Relaxed structures from a DFT study of the gas-phase oxidative addition Ru(chd)(CO)2 + NH3 → RuH(NH2)(chd)(CO)2; chd: 1,3-cyclohexadiene

They can include metastable forms and fragments. Learned potentials proposed many of the starting structures.

A free molecule (8 C, 11 H, 1 N, 2 O and 1 Ru atoms, singlet), relaxed in ωB97X-D3(BJ):
23
pbc="F F F"
Ru -1.246 -0.478 -1.081
C 0.266 -1.147 0.743
H -0.062 -2.189 0.731
C 0.085 -0.38 1.993
H -0.405 -0.877 2.835
C 0.506 0.889 2.092
H 0.353 1.448 3.02
C 1.112 1.603 0.91
H 1.821 2.376 1.246
H 0.304 2.146 0.387
C 1.811 0.641 -0.059
H 2.803 0.363 0.348
H 2.005 1.14 -1.02
C 1.062 -0.656 -0.259
H 1.398 -1.316 -1.064
C -2.141 0.662 0.094
O -2.748 1.309 0.82
C -0.672 1.051 -1.937
O -0.305 1.956 -2.542
H -2.512 -0.42 -2.026
N -1.175 -2.336 -1.617
H -0.475 -3.009 -1.324
H -1.786 -2.774 -2.291

The reactants' complex (8 C, 11 H, 1 N, 2 O and 1 Ru atoms, singlet), relaxed in ωB97X-D3(BJ):
23
pbc="F F F"
Ru 0.379 -0.708 -0.462
C 0.688 -0.149 1.608
H 1.284 -0.74 2.308
C -0.689 -0.392 1.409
H -1.198 -1.212 1.926
C -1.306 0.394 0.368
H -2.338 0.118 0.114
C -1.021 1.893 0.324
H -1.361 2.293 -0.645
H -1.615 2.412 1.098
C 0.483 2.157 0.522
H 0.657 2.811 1.396
H 0.9 2.688 -0.348
C 1.237 0.843 0.698
H 2.328 0.954 0.723
C 2.017 -1.64 -0.685
O 3.038 -2.156 -0.797
C 0.392 0.192 -2.117
O 0.43 0.871 -3.045
N -0.91 -2.451 -1.025
H -0.68 -2.796 -1.95
H -1.879 -2.152 -1.042
H -0.835 -3.23 -0.38
